Relaxed structures from a DFT study of adsorbed atomic O on the (111) surface of Cu (Fm-3m); unreconstructed, with the A step (close-packed, with a square microfacet), on the vicinal (557) surface with terraces 12.4 Å wide, one O per 7.6 Å of step

They can include metastable forms, forms that only their symmetry keeps from distorting, and reference structures, such as a clean host or a free molecule. Many lattices were held, and may come from another functional.

A slab (84 Cu and 1 O atoms), relaxed in PBEsol with the first 42 atoms held:
85
Lattice="7.5721 0 0 3.786 12.5568 0 0 0 23.7" pbc="T T F"
Cu 3.155 8.561 5.507
Cu 5.679 8.561 5.507
Cu 8.203 8.561 5.507
Cu 4.417 10.718 5.866
Cu 6.941 10.718 5.866
Cu 9.465 10.718 5.866
Cu 1.893 0.317 6.224
Cu 4.417 0.317 6.224
Cu 6.941 0.317 6.224
Cu 3.155 2.473 6.583
Cu 5.679 2.473 6.583
Cu 8.203 2.473 6.583
Cu 1.893 4.63 6.942
Cu 4.417 4.63 6.942
Cu 6.941 4.63 6.942
Cu 3.155 6.786 7.301
Cu 5.679 6.786 7.301
Cu 8.203 6.786 7.301
Cu 4.417 8.942 7.659
Cu 6.941 8.942 7.659
Cu 9.465 8.942 7.659
Cu 5.679 11.098 8.018
Cu 8.203 11.098 8.018
Cu 10.727 11.098 8.018
Cu 0.631 0.698 8.377
Cu 3.155 0.698 8.377
Cu 5.679 0.698 8.377
Cu 1.893 2.854 8.736
Cu 4.417 2.854 8.736
Cu 6.941 2.854 8.736
Cu 3.155 5.01 9.094
Cu 5.679 5.01 9.094
Cu 8.203 5.01 9.094
Cu 4.417 7.166 9.453
Cu 6.941 7.166 9.453
Cu 9.465 7.166 9.453
Cu 3.155 9.322 9.812
Cu 5.679 9.322 9.812
Cu 8.203 9.322 9.812
Cu 4.417 11.479 10.171
Cu 6.941 11.479 10.171
Cu 9.465 11.479 10.171
Cu 1.893 1.074 10.507
Cu 4.416 1.074 10.508
Cu 6.942 1.074 10.508
Cu 3.156 3.238 10.863
Cu 5.679 3.232 10.863
Cu 8.202 3.238 10.863
Cu 1.893 5.395 11.235
Cu 4.419 5.4 11.23
Cu 6.939 5.4 11.23
Cu 3.141 7.541 11.618
Cu 5.679 7.545 11.594
Cu 8.217 7.541 11.618
Cu 4.405 9.707 11.955
Cu 6.953 9.707 11.955
Cu 9.465 9.697 11.965
Cu 8.2 11.845 12.313
Cu 10.73 11.845 12.313
Cu 5.679 11.868 12.294
Cu 0.63 1.47 12.638
Cu 3.156 1.47 12.638
Cu 5.679 1.462 12.638
Cu 1.893 3.641 12.985
Cu 4.418 3.646 12.983
Cu 6.94 3.646 12.983
Cu 3.158 5.789 13.412
Cu 5.679 5.795 13.423
Cu 8.2 5.789 13.412
Cu 4.445 7.936 13.71
Cu 6.913 7.936 13.71
Cu 9.465 7.884 13.824
Cu 5.679 10.12 14.048
Cu 3.216 10.106 14.176
Cu 8.142 10.106 14.176
Cu 4.426 12.256 14.416
Cu 6.933 12.256 14.416
Cu 9.465 12.275 14.414
Cu 1.893 1.812 14.768
Cu 4.415 1.812 14.771
Cu 6.943 1.812 14.771
Cu 3.157 3.914 15.041
Cu 5.679 3.914 15.045
Cu 8.201 3.914 15.041
O 9.465 9.211 15.16

A slab (84 Cu and 1 O atoms), relaxed in PBEsol with the first 42 atoms held:
85
Lattice="7.5721 0 0 3.786 12.5568 0 0 0 23.7" pbc="T T F"
Cu 3.155 8.561 5.507
Cu 5.679 8.561 5.507
Cu 8.203 8.561 5.507
Cu 4.417 10.718 5.866
Cu 6.941 10.718 5.866
Cu 9.465 10.718 5.866
Cu 1.893 0.317 6.224
Cu 4.417 0.317 6.224
Cu 6.941 0.317 6.224
Cu 3.155 2.473 6.583
Cu 5.679 2.473 6.583
Cu 8.203 2.473 6.583
Cu 1.893 4.63 6.942
Cu 4.417 4.63 6.942
Cu 6.941 4.63 6.942
Cu 3.155 6.786 7.301
Cu 5.679 6.786 7.301
Cu 8.203 6.786 7.301
Cu 4.417 8.942 7.659
Cu 6.941 8.942 7.659
Cu 9.465 8.942 7.659
Cu 5.679 11.098 8.018
Cu 8.203 11.098 8.018
Cu 10.727 11.098 8.018
Cu 0.631 0.698 8.377
Cu 3.155 0.698 8.377
Cu 5.679 0.698 8.377
Cu 1.893 2.854 8.736
Cu 4.417 2.854 8.736
Cu 6.941 2.854 8.736
Cu 3.155 5.01 9.094
Cu 5.679 5.01 9.094
Cu 8.203 5.01 9.094
Cu 4.417 7.166 9.453
Cu 6.941 7.166 9.453
Cu 9.465 7.166 9.453
Cu 3.155 9.322 9.812
Cu 5.679 9.322 9.812
Cu 8.203 9.322 9.812
Cu 4.417 11.479 10.171
Cu 6.941 11.479 10.171
Cu 9.465 11.479 10.171
Cu 1.894 1.078 10.507
Cu 4.417 1.074 10.507
Cu 6.94 1.078 10.507
Cu 3.154 3.238 10.859
Cu 5.68 3.238 10.859
Cu 8.203 3.232 10.86
Cu 4.417 5.405 11.224
Cu 1.883 5.4 11.251
Cu 6.951 5.4 11.251
Cu 3.144 7.547 11.611
Cu 5.69 7.547 11.611
Cu 8.203 7.541 11.621
Cu 4.417 9.71 11.943
Cu 6.938 9.688 11.96
Cu 9.468 9.688 11.96
Cu 5.68 11.868 12.297
Cu 8.203 11.857 12.296
Cu 10.726 11.868 12.297
Cu 0.631 1.461 12.637
Cu 3.157 1.468 12.637
Cu 5.677 1.468 12.637
Cu 1.887 3.639 12.985
Cu 4.417 3.641 12.98
Cu 6.947 3.639 12.985
Cu 3.184 5.791 13.401
Cu 5.65 5.791 13.401
Cu 8.203 5.761 13.508
Cu 4.417 7.985 13.704
Cu 6.876 7.98 13.829
Cu 9.53 7.98 13.829
Cu 3.164 10.126 14.073
Cu 5.67 10.126 14.073
Cu 8.203 10.139 14.077
Cu 4.417 12.238 14.427
Cu 6.941 12.235 14.429
Cu 9.465 12.235 14.429
Cu 1.899 1.785 14.764
Cu 4.417 1.788 14.768
Cu 6.935 1.785 14.764
O 8.203 7.133 14.836
Cu 3.157 3.889 15.036
Cu 5.677 3.889 15.036
Cu 8.203 3.843 15.079

A slab (84 Cu and 1 O atoms), relaxed in PBEsol with the first 42 atoms held:
85
Lattice="7.5721 0 0 3.786 12.5568 0 0 0 23.7" pbc="T T F"
Cu 3.155 8.561 5.507
Cu 5.679 8.561 5.507
Cu 8.203 8.561 5.507
Cu 4.417 10.718 5.866
Cu 6.941 10.718 5.866
Cu 9.465 10.718 5.866
Cu 1.893 0.317 6.224
Cu 4.417 0.317 6.224
Cu 6.941 0.317 6.224
Cu 3.155 2.473 6.583
Cu 5.679 2.473 6.583
Cu 8.203 2.473 6.583
Cu 1.893 4.63 6.942
Cu 4.417 4.63 6.942
Cu 6.941 4.63 6.942
Cu 3.155 6.786 7.301
Cu 5.679 6.786 7.301
Cu 8.203 6.786 7.301
Cu 4.417 8.942 7.659
Cu 6.941 8.942 7.659
Cu 9.465 8.942 7.659
Cu 5.679 11.098 8.018
Cu 8.203 11.098 8.018
Cu 10.727 11.098 8.018
Cu 0.631 0.698 8.377
Cu 3.155 0.698 8.377
Cu 5.679 0.698 8.377
Cu 1.893 2.854 8.736
Cu 4.417 2.854 8.736
Cu 6.941 2.854 8.736
Cu 3.155 5.01 9.094
Cu 5.679 5.01 9.094
Cu 8.203 5.01 9.094
Cu 4.417 7.166 9.453
Cu 6.941 7.166 9.453
Cu 9.465 7.166 9.453
Cu 3.155 9.322 9.812
Cu 5.679 9.322 9.812
Cu 8.203 9.322 9.812
Cu 4.417 11.479 10.171
Cu 6.941 11.479 10.171
Cu 9.465 11.479 10.171
Cu 1.893 1.074 10.506
Cu 4.417 1.079 10.507
Cu 6.941 1.079 10.507
Cu 3.155 3.238 10.857
Cu 5.679 3.239 10.855
Cu 8.203 3.238 10.857
Cu 1.893 5.4 11.246
Cu 4.403 5.405 11.243
Cu 6.955 5.405 11.243
Cu 3.148 7.548 11.618
Cu 5.679 7.544 11.598
Cu 8.21 7.548 11.618
Cu 4.415 9.71 11.949
Cu 6.943 9.71 11.949
Cu 9.465 9.669 11.992
Cu 5.679 11.868 12.302
Cu 8.206 11.865 12.299
Cu 10.724 11.865 12.299
Cu 0.628 1.46 12.639
Cu 3.158 1.46 12.639
Cu 5.679 1.466 12.639
Cu 1.893 3.615 12.969
Cu 4.413 3.638 12.981
Cu 6.945 3.638 12.981
Cu 3.234 5.795 13.436
Cu 5.679 5.807 13.392
Cu 8.124 5.795 13.436
Cu 4.441 7.992 13.722
Cu 6.917 7.992 13.722
Cu 9.465 7.936 13.894
Cu 3.151 10.108 14.086
Cu 5.679 10.119 14.09
Cu 8.208 10.108 14.086
Cu 4.415 12.235 14.427
Cu 6.943 12.235 14.427
Cu 9.465 12.253 14.429
Cu 1.893 1.813 14.764
Cu 4.409 1.822 14.765
Cu 6.949 1.822 14.765
O 1.893 6.173 14.76
Cu 5.679 3.926 15.028
Cu 3.155 3.921 15.068
Cu 8.203 3.921 15.068

A slab (84 Cu and 1 O atoms), relaxed in PBEsol with the first 42 atoms held:
85
Lattice="7.5721 0 0 3.786 12.5568 0 0 0 23.7" pbc="T T F"
Cu 3.155 8.561 5.507
Cu 5.679 8.561 5.507
Cu 8.203 8.561 5.507
Cu 4.417 10.718 5.866
Cu 6.941 10.718 5.866
Cu 9.465 10.718 5.866
Cu 1.893 0.317 6.224
Cu 4.417 0.317 6.224
Cu 6.941 0.317 6.224
Cu 3.155 2.473 6.583
Cu 5.679 2.473 6.583
Cu 8.203 2.473 6.583
Cu 1.893 4.63 6.942
Cu 4.417 4.63 6.942
Cu 6.941 4.63 6.942
Cu 3.155 6.786 7.301
Cu 5.679 6.786 7.301
Cu 8.203 6.786 7.301
Cu 4.417 8.942 7.659
Cu 6.941 8.942 7.659
Cu 9.465 8.942 7.659
Cu 5.679 11.098 8.018
Cu 8.203 11.098 8.018
Cu 10.727 11.098 8.018
Cu 0.631 0.698 8.377
Cu 3.155 0.698 8.377
Cu 5.679 0.698 8.377
Cu 1.893 2.854 8.736
Cu 4.417 2.854 8.736
Cu 6.941 2.854 8.736
Cu 3.155 5.01 9.094
Cu 5.679 5.01 9.094
Cu 8.203 5.01 9.094
Cu 4.417 7.166 9.453
Cu 6.941 7.166 9.453
Cu 9.465 7.166 9.453
Cu 3.155 9.322 9.812
Cu 5.679 9.322 9.812
Cu 8.203 9.322 9.812
Cu 4.417 11.479 10.171
Cu 6.941 11.479 10.171
Cu 9.465 11.479 10.171
Cu 1.896 1.078 10.515
Cu 4.414 1.078 10.515
Cu 6.941 1.081 10.53
Cu 3.155 3.233 10.865
Cu 5.678 3.233 10.868
Cu 8.205 3.233 10.868
Cu 1.894 5.4 11.236
Cu 4.416 5.4 11.236
Cu 6.941 5.399 11.236
Cu 3.155 7.544 11.601
Cu 5.678 7.539 11.605
Cu 8.204 7.539 11.605
Cu 4.418 9.701 11.946
Cu 6.941 9.7 11.947
Cu 9.464 9.701 11.946
Cu 5.68 11.863 12.298
Cu 8.203 11.863 12.298
Cu 10.727 11.864 12.291
Cu 0.658 1.47 12.673
Cu 3.155 1.472 12.678
Cu 5.652 1.47 12.673
Cu 1.902 3.649 12.989
Cu 4.408 3.649 12.989
Cu 6.941 3.637 12.972
Cu 3.155 5.814 13.432
Cu 5.674 5.807 13.427
Cu 8.208 5.807 13.427
Cu 6.941 7.947 13.731
Cu 4.417 7.95 13.731
Cu 9.465 7.95 13.731
Cu 3.155 10.082 14.074
Cu 5.676 10.076 14.076
Cu 8.206 10.076 14.076
Cu 4.416 12.206 14.411
Cu 6.941 12.187 14.4
Cu 9.466 12.206 14.411
Cu 6.941 1.78 14.749
Cu 1.848 1.76 14.875
Cu 4.462 1.76 14.875
Cu 5.712 3.929 15.019
Cu 8.171 3.929 15.019
Cu 3.155 4.037 15.067
O 3.155 2.447 16.049

A slab (84 Cu and 1 O atoms), relaxed in PBEsol with the first 42 atoms held:
85
Lattice="7.5721 0 0 3.786 12.5568 0 0 0 23.7" pbc="T T F"
Cu 3.155 8.561 5.507
Cu 5.679 8.561 5.507
Cu 8.203 8.561 5.507
Cu 4.417 10.718 5.866
Cu 6.941 10.718 5.866
Cu 9.465 10.718 5.866
Cu 1.893 0.317 6.224
Cu 4.417 0.317 6.224
Cu 6.941 0.317 6.224
Cu 3.155 2.473 6.583
Cu 5.679 2.473 6.583
Cu 8.203 2.473 6.583
Cu 1.893 4.63 6.942
Cu 4.417 4.63 6.942
Cu 6.941 4.63 6.942
Cu 3.155 6.786 7.301
Cu 5.679 6.786 7.301
Cu 8.203 6.786 7.301
Cu 4.417 8.942 7.659
Cu 6.941 8.942 7.659
Cu 9.465 8.942 7.659
Cu 5.679 11.098 8.018
Cu 8.203 11.098 8.018
Cu 10.727 11.098 8.018
Cu 0.631 0.698 8.377
Cu 3.155 0.698 8.377
Cu 5.679 0.698 8.377
Cu 1.893 2.854 8.736
Cu 4.417 2.854 8.736
Cu 6.941 2.854 8.736
Cu 3.155 5.01 9.094
Cu 5.679 5.01 9.094
Cu 8.203 5.01 9.094
Cu 4.417 7.166 9.453
Cu 6.941 7.166 9.453
Cu 9.465 7.166 9.453
Cu 3.155 9.322 9.812
Cu 5.679 9.322 9.812
Cu 8.203 9.322 9.812
Cu 4.417 11.479 10.171
Cu 6.941 11.479 10.171
Cu 9.465 11.479 10.171
Cu 1.893 1.074 10.509
Cu 4.417 1.077 10.505
Cu 6.941 1.077 10.505
Cu 3.159 3.236 10.852
Cu 5.679 3.243 10.862
Cu 8.2 3.236 10.852
Cu 1.893 5.396 11.256
Cu 4.405 5.407 11.254
Cu 6.953 5.407 11.254
Cu 3.153 7.536 11.613
Cu 5.679 7.543 11.6
Cu 8.205 7.536 11.613
Cu 4.418 9.709 11.948
Cu 6.94 9.709 11.948
Cu 9.465 9.71 11.944
Cu 5.679 11.866 12.304
Cu 8.203 11.869 12.299
Cu 10.727 11.869 12.299
Cu 0.626 1.461 12.641
Cu 3.16 1.461 12.641
Cu 5.679 1.468 12.634
Cu 1.893 3.591 12.942
Cu 4.407 3.647 12.978
Cu 6.951 3.647 12.978
Cu 5.679 5.805 13.42
Cu 3.164 5.834 13.479
Cu 8.194 5.834 13.479
Cu 4.428 7.978 13.725
Cu 6.93 7.978 13.725
Cu 9.465 8.008 13.725
Cu 3.16 10.109 14.08
Cu 5.679 10.104 14.085
Cu 8.198 10.109 14.08
Cu 4.416 12.228 14.43
Cu 6.942 12.228 14.43
Cu 9.465 12.234 14.422
Cu 1.893 1.786 14.757
Cu 4.405 1.801 14.762
Cu 6.953 1.801 14.762
Cu 5.679 3.874 15.023
O 1.893 5.318 15.011
Cu 3.188 3.894 15.085
Cu 8.17 3.894 15.085

A slab (84 Cu and 1 O atoms), relaxed in PBEsol with the first 42 atoms held:
85
Lattice="7.5721 0 0 3.786 12.5568 0 0 0 23.7" pbc="T T F"
Cu 3.155 8.561 5.507
Cu 5.679 8.561 5.507
Cu 8.203 8.561 5.507
Cu 4.417 10.718 5.866
Cu 6.941 10.718 5.866
Cu 9.465 10.718 5.866
Cu 1.893 0.317 6.224
Cu 4.417 0.317 6.224
Cu 6.941 0.317 6.224
Cu 3.155 2.473 6.583
Cu 5.679 2.473 6.583
Cu 8.203 2.473 6.583
Cu 1.893 4.63 6.942
Cu 4.417 4.63 6.942
Cu 6.941 4.63 6.942
Cu 3.155 6.786 7.301
Cu 5.679 6.786 7.301
Cu 8.203 6.786 7.301
Cu 4.417 8.942 7.659
Cu 6.941 8.942 7.659
Cu 9.465 8.942 7.659
Cu 5.679 11.098 8.018
Cu 8.203 11.098 8.018
Cu 10.727 11.098 8.018
Cu 0.631 0.698 8.377
Cu 3.155 0.698 8.377
Cu 5.679 0.698 8.377
Cu 1.893 2.854 8.736
Cu 4.417 2.854 8.736
Cu 6.941 2.854 8.736
Cu 3.155 5.01 9.094
Cu 5.679 5.01 9.094
Cu 8.203 5.01 9.094
Cu 4.417 7.166 9.453
Cu 6.941 7.166 9.453
Cu 9.465 7.166 9.453
Cu 3.155 9.322 9.812
Cu 5.679 9.322 9.812
Cu 8.203 9.322 9.812
Cu 4.417 11.479 10.171
Cu 6.941 11.479 10.171
Cu 9.465 11.479 10.171
Cu 1.893 1.078 10.512
Cu 4.412 1.08 10.513
Cu 6.946 1.08 10.513
Cu 3.153 3.236 10.869
Cu 5.679 3.243 10.864
Cu 8.205 3.236 10.869
Cu 1.893 5.403 11.245
Cu 4.42 5.402 11.235
Cu 6.938 5.402 11.235
Cu 3.156 7.544 11.605
Cu 5.679 7.54 11.607
Cu 8.202 7.544 11.605
Cu 4.418 9.704 11.95
Cu 6.94 9.704 11.95
Cu 9.465 9.706 11.948
Cu 5.679 11.863 12.298
Cu 8.201 11.866 12.295
Cu 10.729 11.866 12.295
Cu 5.679 1.473 12.628
Cu 0.651 1.473 12.669
Cu 3.135 1.473 12.669
Cu 1.893 3.652 12.998
Cu 4.406 3.656 12.987
Cu 6.952 3.656 12.987
Cu 3.165 5.803 13.425
Cu 5.679 5.814 13.437
Cu 8.193 5.803 13.425
Cu 9.465 7.946 13.726
Cu 4.416 7.954 13.735
Cu 6.942 7.954 13.735
Cu 3.155 10.084 14.075
Cu 5.679 10.078 14.081
Cu 8.204 10.084 14.075
Cu 4.421 12.21 14.412
Cu 6.937 12.21 14.412
Cu 9.465 12.211 14.413
Cu 4.444 1.782 14.735
Cu 6.914 1.782 14.735
Cu 1.893 1.743 14.901
Cu 5.679 3.935 15.012
Cu 3.23 3.941 15.104
Cu 8.128 3.941 15.104
O 1.893 3.202 16.15

A slab (84 Cu and 1 O atoms), relaxed in PBEsol with the first 42 atoms held:
85
Lattice="7.5721 0 0 3.786 12.5568 0 0 0 23.7" pbc="T T F"
Cu 3.155 8.561 5.507
Cu 5.679 8.561 5.507
Cu 8.203 8.561 5.507
Cu 4.417 10.718 5.866
Cu 6.941 10.718 5.866
Cu 9.465 10.718 5.866
Cu 1.893 0.317 6.224
Cu 4.417 0.317 6.224
Cu 6.941 0.317 6.224
Cu 3.155 2.473 6.583
Cu 5.679 2.473 6.583
Cu 8.203 2.473 6.583
Cu 1.893 4.63 6.942
Cu 4.417 4.63 6.942
Cu 6.941 4.63 6.942
Cu 3.155 6.786 7.301
Cu 5.679 6.786 7.301
Cu 8.203 6.786 7.301
Cu 4.417 8.942 7.659
Cu 6.941 8.942 7.659
Cu 9.465 8.942 7.659
Cu 5.679 11.098 8.018
Cu 8.203 11.098 8.018
Cu 10.727 11.098 8.018
Cu 0.631 0.698 8.377
Cu 3.155 0.698 8.377
Cu 5.679 0.698 8.377
Cu 1.893 2.854 8.736
Cu 4.417 2.854 8.736
Cu 6.941 2.854 8.736
Cu 3.155 5.01 9.094
Cu 5.679 5.01 9.094
Cu 8.203 5.01 9.094
Cu 4.417 7.166 9.453
Cu 6.941 7.166 9.453
Cu 9.465 7.166 9.453
Cu 3.155 9.322 9.812
Cu 5.679 9.322 9.812
Cu 8.203 9.322 9.812
Cu 4.417 11.479 10.171
Cu 6.941 11.479 10.171
Cu 9.465 11.479 10.171
Cu 1.891 1.069 10.512
Cu 4.417 1.071 10.507
Cu 6.943 1.069 10.512
Cu 3.154 3.227 10.863
Cu 5.68 3.227 10.863
Cu 8.203 3.221 10.868
Cu 1.894 5.391 11.232
Cu 4.417 5.39 11.233
Cu 6.94 5.391 11.232
Cu 3.156 7.534 11.598
Cu 5.678 7.534 11.598
Cu 8.203 7.531 11.588
Cu 4.417 9.693 11.963
Cu 6.921 9.692 11.961
Cu 9.486 9.692 11.961
Cu 5.673 11.839 12.317
Cu 8.203 11.84 12.295
Cu 10.733 11.839 12.317
Cu 3.152 1.451 12.639
Cu 5.682 1.451 12.639
Cu 0.631 1.428 12.665
Cu 1.893 3.639 12.981
Cu 4.417 3.634 12.982
Cu 6.942 3.639 12.981
Cu 3.152 5.786 13.423
Cu 5.682 5.786 13.423
Cu 8.203 5.788 13.418
Cu 4.417 7.901 13.705
Cu 6.948 7.916 13.716
Cu 9.458 7.916 13.716
Cu 8.203 10.065 14.051
Cu 3.091 10.028 14.156
Cu 5.743 10.028 14.156
Cu 6.969 12.241 14.405
Cu 9.438 12.241 14.405
Cu 4.417 12.276 14.519
Cu 1.899 1.821 14.759
Cu 4.417 1.808 14.771
Cu 6.936 1.821 14.759
Cu 3.156 3.911 15.043
Cu 5.678 3.911 15.043
Cu 8.203 3.923 15.045
O 4.417 10.596 15.355
